Relaxed structures: I-42d CuInSe2(101) on P63mc AlN(11-20)

2 cells of CuInSe2(101) on 3 of AlN(11-20), with [1-1-1] along [1-101]; the film is strained by +5.0% and +1.7% in the plane and −3.1% along its normal. The learned potential PET-MAD placed the film on the substrate, for up to three pairs of terminations. DFT then relaxed up to 6 Å on each side of the interface, with the rest of the substrate held and the rest of the film rigid, and the same atoms of each slab alone.

The interface (72 Al, 20 Cu, 20 In, 72 N and 40 Se atoms), relaxed in r2SCAN+rVV10:
224
Lattice="4.9718 5.3721 0 -9.9436 5.3721 0 0 0 56" pbc="T T F"
N -4.349 4.478 6.785
N 0.623 4.478 6.785
N -6.837 6.269 6.784
N -1.865 6.269 6.784
N 3.107 6.269 6.784
N -4.349 9.85 6.785
Al -0.103 0.734 6.956
Al -7.559 4.64 6.952
Al -2.587 4.64 6.952
Al 2.385 4.64 6.952
Al -5.074 6.106 6.956
Al -0.103 6.106 6.956
Al -2.484 1.804 8.268
N 0.591 1.79 8.305
Al -4.971 3.568 8.267
N -1.895 3.582 8.303
Al 0.001 3.568 8.267
N 3.077 3.582 8.303
Al -7.456 7.176 8.268
N -4.381 7.162 8.305
Al -2.484 7.176 8.268
N 0.591 7.162 8.305
Al -4.971 8.94 8.267
N -1.895 8.954 8.303
Al -0.009 0.891 9.88
Al -7.466 4.482 9.879
N -4.394 4.468 9.86
Al -2.494 4.482 9.879
N 0.577 4.468 9.86
Al 2.478 4.482 9.879
N -6.881 6.277 9.861
Al -4.981 6.263 9.88
N -1.909 6.277 9.861
Al -0.009 6.263 9.88
N 3.063 6.277 9.861
N -4.394 9.84 9.86
Al -2.494 1.794 11.415
N 0.582 1.79 11.413
Al -4.98 3.579 11.415
N -1.904 3.582 11.412
Al -0.009 3.579 11.415
N 3.068 3.582 11.412
Al -7.466 7.166 11.415
N -4.39 7.162 11.413
Al -2.494 7.166 11.415
N 0.582 7.162 11.413
Al -4.98 8.951 11.415
N -1.904 8.954 11.412
Al -0.008 0.895 12.961
Al -7.466 4.477 12.961
N -4.392 4.477 12.961
Al -2.494 4.477 12.961
N 0.58 4.477 12.961
Al 2.478 4.477 12.961
N -6.878 6.267 12.961
Al -4.98 6.267 12.961
N -1.906 6.267 12.961
Al -0.008 6.267 12.961
N 3.066 6.267 12.961
N -4.392 9.849 12.961
Al -2.494 1.791 14.512
N 0.58 1.791 14.512
Al -4.98 3.581 14.512
N -1.906 3.581 14.512
Al -0.008 3.581 14.512
N 3.066 3.581 14.512
Al -7.466 7.163 14.512
N -4.392 7.163 14.512
Al -2.494 7.163 14.512
N 0.58 7.163 14.512
Al -4.98 8.954 14.512
N -1.906 8.954 14.512
Al -0.008 0.895 16.063
Al -7.466 4.477 16.063
N -4.392 4.477 16.063
Al -2.494 4.477 16.063
N 0.58 4.477 16.063
Al 2.478 4.477 16.063
N -6.878 6.267 16.063
Al -4.98 6.267 16.063
N -1.906 6.267 16.063
Al -0.008 6.267 16.063
N 3.066 6.267 16.063
N -4.392 9.849 16.063
Al -2.494 1.791 17.614
N 0.58 1.791 17.614
Al -4.98 3.581 17.614
N -1.906 3.581 17.614
Al -0.008 3.581 17.614
N 3.066 3.581 17.614
Al -7.466 7.163 17.614
N -4.392 7.163 17.614
Al -2.494 7.163 17.614
N 0.58 7.163 17.614
Al -4.98 8.954 17.614
N -1.906 8.954 17.614
Al -0.001 0.895 19.173
Al -7.464 4.475 19.17
N -4.398 4.478 19.166
Al -2.503 4.481 19.16
N 0.584 4.478 19.157
Al 2.481 4.477 19.156
N -6.88 6.267 19.167
Al -4.982 6.269 19.167
N -1.907 6.269 19.171
Al -0.009 6.27 19.165
N 3.073 6.268 19.163
N -4.388 9.848 19.175
Al -2.5 1.8 20.693
N 0.581 1.792 20.738
Al -4.974 3.592 20.729
N -1.911 3.593 20.712
Al -0.016 3.586 20.697
N 3.075 3.578 20.697
Al -7.465 7.164 20.713
N -4.395 7.157 20.715
Al -2.499 7.17 20.713
N 0.578 7.171 20.702
Al -4.973 8.949 20.729
N -1.911 8.958 20.732
N 0.597 4.52 22.214
Al 2.468 4.478 22.229
N 3.094 6.251 22.248
Al -0.003 0.879 22.302
Al -7.477 4.466 22.298
N -4.367 4.501 22.275
Al -2.477 4.516 22.274
N -6.883 6.242 22.27
Al -4.976 6.276 22.309
N -1.889 6.301 22.304
Al 0.016 6.306 22.302
N -4.407 9.842 22.317
Al -2.512 1.925 23.625
Al 0.078 3.544 23.692
N 2.957 3.501 23.728
N -1.746 3.574 23.718
N 0.688 7.217 23.744
Al -2.625 7.295 23.696
N 0.584 1.782 23.843
Al -4.922 3.542 23.806
Al -7.531 7.139 23.758
N -4.406 7.221 23.778
Al -5.109 8.892 23.814
N -1.828 8.939 23.826
Cu 2.183 4.484 25.209
Cu -7.029 4.826 25.203
Cu -1.654 4.66 25.354
Cu -0.086 1.695 25.68
Se -4.067 4.729 25.802
Se -5.246 10.028 25.947
Se 0.417 5.537 26.351
Se -7.445 6.388 26.766
In -3.65 2.658 27.261
In -5.563 8.032 27.509
Se -1.088 2.074 27.818
Se -3.097 7.344 27.871
In -7.137 4.31 28.532
In 0.328 4.179 28.599
Se -4.685 3.793 29.406
Se 2.833 3.77 29.39
Cu 4.001 5.885 29.744
Cu -3.464 5.884 29.767
Se -8.577 5.463 30.403
Se -1.119 5.463 30.403
Cu -7.233 7.409 31.046
Cu 0.224 7.409 31.046
Se -2.372 1.534 31.498
Se -4.858 6.906 31.498
In -1.032 3.668 32.317
In -3.518 9.04 32.317
Se 1.483 3.014 32.913
Se -1.003 8.386 32.913
In -4.757 5.272 33.545
In 2.701 5.272 33.545
Se -2.249 4.815 34.337
Se -4.735 10.187 34.337
Cu -8.475 6.878 34.82
Cu -1.017 6.878 34.82
Se -6.105 6.532 35.423
Se 1.353 6.532 35.423
Cu -2.276 3.105 36.067
Cu -4.761 8.477 36.067
Se 0.1 2.602 36.518
Se -2.386 7.974 36.518
In -6.018 4.736 37.337
In 1.44 4.736 37.337
Se -3.503 4.082 37.933
Se -5.989 9.454 37.933
In 0.201 0.968 38.565
In -2.285 6.34 38.565
Se -7.235 5.883 39.358
Se 0.223 5.883 39.358
Cu -3.517 2.575 39.84
Cu -6.003 7.947 39.84
Se -1.147 2.228 40.443
Se -3.633 7.6 40.443
Cu -7.261 4.174 41.087
Cu 0.196 4.174 41.087
Se -4.886 3.67 41.538
Se 2.572 3.671 41.538
In -3.546 5.804 42.358
In 3.912 5.804 42.358
Se -8.489 5.15 42.953
Se -1.031 5.15 42.953
In -7.271 7.408 43.585
In 0.187 7.408 43.585
Se -2.319 1.542 44.374
Se -4.805 6.914 44.374
Cu -1.102 3.618 44.869
Cu -3.588 8.99 44.869
Se 1.258 3.233 45.446
Se -1.228 8.605 45.446
Cu -5.012 5.271 46.178
Cu 2.446 5.271 46.178
Se -2.588 4.749 46.47
Se -5.074 10.121 46.47
In 1.34 1.449 47.405
In -1.146 6.821 47.405
In -2.117 2.667 47.899
In -4.603 8.039 47.899
Se -6.207 6.067 48.127
Se 1.251 6.067 48.127
Se -0.027 2.537 49.278
Se -2.513 7.909 49.278

The strained slab of I-42d CuInSe2(101) alone (20 Cu, 20 In and 40 Se atoms), relaxed in r2SCAN+rVV10:
80
Lattice="4.9718 5.3721 0 -9.9436 5.3721 0 0 0 38.4" pbc="T T F"
Se -3.291 4.188 7.095
Se -5.796 9.562 7.093
Cu -5.25 5.096 7.803
Cu 2.185 5.093 7.8
Cu -0.41 0.576 8.472
Se -7.253 5.932 8.506
Cu -2.867 5.946 8.474
Se 0.188 5.938 8.512
In -3.442 2.743 9.225
In -5.925 8.114 9.223
Se -0.979 2.103 10.057
Se -3.461 7.475 10.051
In -7.086 4.332 10.562
In 0.37 4.331 10.562
Se -4.643 3.739 11.362
Se 2.815 3.737 11.36
Cu -3.465 5.811 11.832
Cu 3.992 5.807 11.835
Se -8.579 5.45 12.432
Se -1.121 5.45 12.432
Cu -7.236 7.395 13.075
Cu 0.222 7.395 13.075
Se -2.374 1.52 13.527
Se -4.86 6.892 13.527
In -1.034 3.654 14.346
In -3.52 9.026 14.346
Se 1.481 3 14.942
Se -1.005 8.372 14.942
In -4.759 5.258 15.574
In 2.698 5.258 15.574
Se -2.251 4.801 16.367
Se -4.737 10.173 16.367
Cu -8.477 6.865 16.849
Cu -1.019 6.865 16.849
Se -6.107 6.518 17.452
Se 1.35 6.518 17.452
Cu -2.278 3.092 18.096
Cu -4.764 8.464 18.096
Se 0.098 2.589 18.547
Se -2.388 7.961 18.547
In -6.02 4.722 19.366
In 1.438 4.722 19.366
Se -3.505 4.069 19.962
Se -5.991 9.441 19.962
In 0.198 0.954 20.594
In -2.288 6.327 20.594
Se -7.237 5.869 21.387
Se 0.221 5.869 21.387
Cu -3.519 2.561 21.869
Cu -6.005 7.933 21.869
Se -1.149 2.214 22.473
Se -3.635 7.586 22.473
Cu -7.264 4.16 23.116
Cu 0.194 4.16 23.116
Se -4.888 3.657 23.568
Se 2.569 3.657 23.568
In -3.548 5.791 24.387
In 3.909 5.791 24.387
Se -8.491 5.137 24.983
Se -1.033 5.137 24.983
In -7.273 7.395 25.615
In 0.184 7.395 25.615
Se -2.321 1.528 26.403
Se -4.807 6.901 26.403
Cu -1.104 3.605 26.898
Cu -3.59 8.977 26.898
Se 1.256 3.219 27.475
Se -1.23 8.591 27.475
Cu -5.014 5.257 28.207
Cu 2.444 5.257 28.207
Se -2.59 4.735 28.499
Se -5.076 10.107 28.499
In -8.606 6.808 29.434
In -1.148 6.808 29.434
In -2.119 2.653 29.928
In -4.605 8.025 29.928
Se -6.209 6.053 30.156
Se 1.249 6.053 30.156
Se -0.029 2.524 31.308
Se -2.515 7.896 31.308

The interface (72 Al, 20 Cu, 20 In, 72 N and 40 Se atoms), relaxed in r2SCAN+rVV10:
224
Lattice="4.9718 5.3721 0 -9.9436 5.3721 0 0 0 56" pbc="T T F"
N -4.349 4.478 6.678
N 0.623 4.478 6.678
N -6.837 6.269 6.677
N -1.865 6.269 6.677
N 3.107 6.269 6.677
N -4.349 9.85 6.678
Al -0.103 0.734 6.848
Al -7.559 4.64 6.845
Al -2.587 4.64 6.845
Al 2.385 4.64 6.845
Al -5.074 6.106 6.848
Al -0.103 6.106 6.848
Al -2.484 1.804 8.16
N 0.591 1.79 8.197
Al -4.971 3.568 8.159
N -1.895 3.582 8.195
Al 0.001 3.568 8.159
N 3.077 3.582 8.195
Al -7.456 7.176 8.16
N -4.381 7.162 8.197
Al -2.484 7.176 8.16
N 0.591 7.162 8.197
Al -4.971 8.94 8.159
N -1.895 8.954 8.195
Al -0.009 0.891 9.772
Al -7.466 4.482 9.771
N -4.394 4.468 9.752
Al -2.494 4.482 9.771
N 0.577 4.468 9.752
Al 2.478 4.482 9.771
N -6.881 6.277 9.753
Al -4.981 6.263 9.772
N -1.909 6.277 9.753
Al -0.009 6.263 9.772
N 3.063 6.277 9.753
N -4.394 9.84 9.752
Al -2.494 1.794 11.307
N 0.582 1.79 11.305
Al -4.98 3.579 11.307
N -1.904 3.582 11.305
Al -0.009 3.579 11.307
N 3.068 3.582 11.305
Al -7.466 7.166 11.307
N -4.39 7.162 11.305
Al -2.494 7.166 11.307
N 0.582 7.162 11.305
Al -4.98 8.951 11.307
N -1.904 8.954 11.305
Al -0.008 0.895 12.854
Al -7.466 4.477 12.854
N -4.392 4.477 12.854
Al -2.494 4.477 12.854
N 0.58 4.477 12.854
Al 2.478 4.477 12.854
N -6.878 6.267 12.854
Al -4.98 6.267 12.854
N -1.906 6.267 12.854
Al -0.008 6.267 12.854
N 3.066 6.267 12.854
N -4.392 9.849 12.854
Al -2.494 1.791 14.404
N 0.58 1.791 14.404
Al -4.98 3.581 14.404
N -1.906 3.581 14.404
Al -0.008 3.581 14.404
N 3.066 3.581 14.404
Al -7.466 7.163 14.404
N -4.392 7.163 14.404
Al -2.494 7.163 14.404
N 0.58 7.163 14.404
Al -4.98 8.954 14.404
N -1.906 8.954 14.404
Al -0.008 0.895 15.955
Al -7.466 4.477 15.955
N -4.392 4.477 15.955
Al -2.494 4.477 15.955
N 0.58 4.477 15.955
Al 2.478 4.477 15.955
N -6.878 6.267 15.955
Al -4.98 6.267 15.955
N -1.906 6.267 15.955
Al -0.008 6.267 15.955
N 3.066 6.267 15.955
N -4.392 9.849 15.955
Al -2.494 1.791 17.506
N 0.58 1.791 17.506
Al -4.98 3.581 17.506
N -1.906 3.581 17.506
Al -0.008 3.581 17.506
N 3.066 3.581 17.506
Al -7.466 7.163 17.506
N -4.392 7.163 17.506
Al -2.494 7.163 17.506
N 0.58 7.163 17.506
Al -4.98 8.954 17.506
N -1.906 8.954 17.506
N 0.574 4.487 19.042
Al 2.475 4.479 19.041
N 3.073 6.268 19.041
Al 0 0.889 19.051
Al -7.449 4.468 19.079
N -4.397 4.472 19.078
Al -2.503 4.481 19.071
N -6.872 6.258 19.051
Al -4.977 6.266 19.066
N -1.915 6.27 19.069
Al -0.021 6.278 19.051
N -4.376 9.845 19.056
Al -2.506 1.797 20.569
N 0.588 1.795 20.584
Al -0.014 3.582 20.57
N 3.073 3.576 20.562
Al -7.454 7.154 20.601
N -4.392 7.151 20.619
Al -2.497 7.159 20.635
N 0.576 7.173 20.577
Al -4.975 8.942 20.589
Al -4.966 3.595 20.659
N -1.918 3.594 20.651
N -1.897 8.95 20.662
N 0.584 4.521 22.099
Al 2.473 4.474 22.113
N 3.106 6.236 22.081
Al 0.016 0.878 22.152
Al -7.469 4.47 22.228
Al -2.485 4.498 22.244
N -6.866 6.238 22.154
Al -4.969 6.293 22.233
N -1.88 6.272 22.203
Al 0.017 6.311 22.172
N -4.389 9.844 22.164
N -4.381 4.513 22.254
Al -2.494 1.862 23.462
Al 0.062 3.436 23.467
N 0.729 7.3 23.534
Al -5.177 8.832 23.514
N 0.587 1.757 23.648
N 2.985 3.554 23.583
Al -7.549 7.215 23.609
Al -2.512 7.205 23.703
N -4.315 7.26 23.686
N -1.748 3.514 23.763
Al -4.984 3.558 23.778
N -1.912 8.973 23.844
Se -1.005 6.128 25.475
Se -6.649 6.374 25.667
In -3.07 9.62 25.692
In -1.819 3.807 25.964
Se -4.296 4.337 26.16
Se 4.203 5.02 26.189
In 2.658 3.057 27.031
In -0.267 7.629 27.388
Se 0.058 3.179 27.751
Se -2.627 8.522 28.038
Cu -0.9 0.991 28.174
Cu -3.877 6.662 28.8
Se 1.579 6.743 28.976
Se -6.202 6.888 29.021
Cu 0.14 4.822 29.545
Cu -7.405 4.9 29.679
Se -2.274 5.37 30.024
Se -9.751 5.392 30.094
In -3.587 3.254 30.886
In -6.073 8.626 30.886
Se -6.102 3.908 31.482
Se 1.356 3.908 31.482
In 0.138 1.65 32.114
In -2.348 7.022 32.114
Se -2.37 2.107 32.907
Se -4.856 7.479 32.907
Cu -6.088 5.415 33.389
Cu 1.37 5.415 33.389
Se -8.457 5.762 33.992
Se -1 5.762 33.992
Cu -2.343 3.816 34.636
Cu -4.829 9.188 34.636
Se -4.719 4.319 35.087
Se 2.739 4.319 35.087
In 1.399 2.185 35.907
In -1.087 7.558 35.907
Se -1.116 2.839 36.502
Se -3.602 8.211 36.502
In -4.819 5.953 37.135
In 2.638 5.953 37.135
Se -7.328 6.41 37.927
Se 0.13 6.41 37.927
Cu -1.102 4.347 38.41
Cu -3.588 9.719 38.41
Se -3.471 4.693 39.013
Se 3.986 4.693 39.013
Cu -4.815 2.748 39.656
Cu -7.301 8.12 39.656
Se 0.267 3.251 40.108
Se -2.219 8.623 40.108
In -1.073 1.117 40.927
In -3.559 6.489 40.927
Se -6.074 7.143 41.523
Se 1.384 7.143 41.523
In -7.291 4.885 42.155
In 0.167 4.885 42.155
Se -9.8 5.342 42.947
Se -2.342 5.342 42.947
Cu -3.574 3.278 43.43
Cu -6.06 8.65 43.43
Se -5.943 3.625 44.033
Se 1.514 3.625 44.033
Cu 0.171 1.679 44.676
Cu -2.315 7.051 44.676
Se -2.156 2.222 45.108
Se -4.641 7.594 45.108
In -5.85 5.425 45.948
In 1.608 5.425 45.948
Se -8.406 6.009 46.423
Se -0.949 6.009 46.423
In -2.142 3.777 47.253
In -4.628 9.149 47.253
Se -4.691 4.179 47.936
Se 2.766 4.18 47.936
Cu 0.736 2.115 47.99
Cu -1.75 7.487 47.99
Cu -1.518 0.871 48.618
Cu -4.004 6.243 48.618
Se -0.914 2.931 49.352
Se -3.4 8.303 49.352

The strained slab of I-42d CuInSe2(101) alone (20 Cu, 20 In and 40 Se atoms), relaxed in r2SCAN+rVV10:
80
Lattice="4.9718 5.3721 0 -9.9436 5.3721 0 0 0 38.4" pbc="T T F"
Se -7.424 6.363 7.102
Se 0.035 6.362 7.1
Se -3.807 4.96 8.282
Se 3.651 4.961 8.282
In -1.269 4.715 8.47
In -3.756 10.086 8.471
In -4.897 2.707 8.999
In -7.383 8.082 9.001
Se 0.033 3.045 9.922
Se -2.453 8.416 9.923
Cu -1.236 0.949 10.275
Cu -3.721 6.321 10.275
Se -6.043 6.837 10.931
Se 1.415 6.837 10.932
Cu -7.346 4.863 11.548
Cu 0.112 4.863 11.548
Se -9.715 5.387 12.02
Se -2.256 5.386 12.02
In -3.549 3.258 12.834
In -6.035 8.63 12.834
Se -6.064 3.912 13.43
Se 1.394 3.912 13.43
In 0.176 1.654 14.062
In -2.309 7.026 14.062
Se -2.332 2.111 14.854
Se -4.818 7.483 14.854
Cu -6.05 5.419 15.337
Cu 1.408 5.419 15.337
Se -8.419 5.766 15.94
Se -0.962 5.766 15.94
Cu -2.305 3.82 16.584
Cu -4.791 9.192 16.584
Se -4.681 4.323 17.035
Se 2.777 4.323 17.035
In 1.437 2.19 17.854
In -1.049 7.562 17.854
Se -1.078 2.844 18.45
Se -3.564 8.216 18.45
In -4.781 5.957 19.082
In 2.676 5.957 19.082
Se -7.29 6.415 19.875
Se 0.168 6.415 19.875
Cu -1.064 4.351 20.357
Cu -3.55 9.723 20.357
Se -3.433 4.698 20.96
Se 4.024 4.698 20.96
Cu -4.777 2.752 21.604
Cu -7.263 8.124 21.604
Se 0.305 3.255 22.055
Se -2.18 8.627 22.055
In -1.035 1.121 22.875
In -3.521 6.493 22.875
Se -6.035 7.147 23.471
Se 1.422 7.147 23.471
In -7.253 4.889 24.102
In 0.205 4.889 24.102
Se -9.761 5.346 24.895
Se -2.304 5.346 24.895
Cu -3.536 3.283 25.378
Cu -6.022 8.655 25.378
Se -5.905 3.629 25.981
Se 1.552 3.629 25.981
Cu 0.209 1.684 26.624
Cu -2.277 7.056 26.624
Se -2.118 2.226 27.056
Se -4.603 7.598 27.056
In -5.811 5.429 27.896
In 1.646 5.429 27.896
Se -8.368 6.013 28.371
Se -0.911 6.013 28.371
In -2.104 3.781 29.201
In -4.59 9.153 29.201
Cu 0.774 2.119 29.938
Se -4.653 4.184 29.884
Se 2.804 4.184 29.884
Cu -1.712 7.491 29.938
Cu -1.48 0.875 30.566
Cu -3.966 6.247 30.566
Se -0.876 2.935 31.3
Se -3.361 8.307 31.3
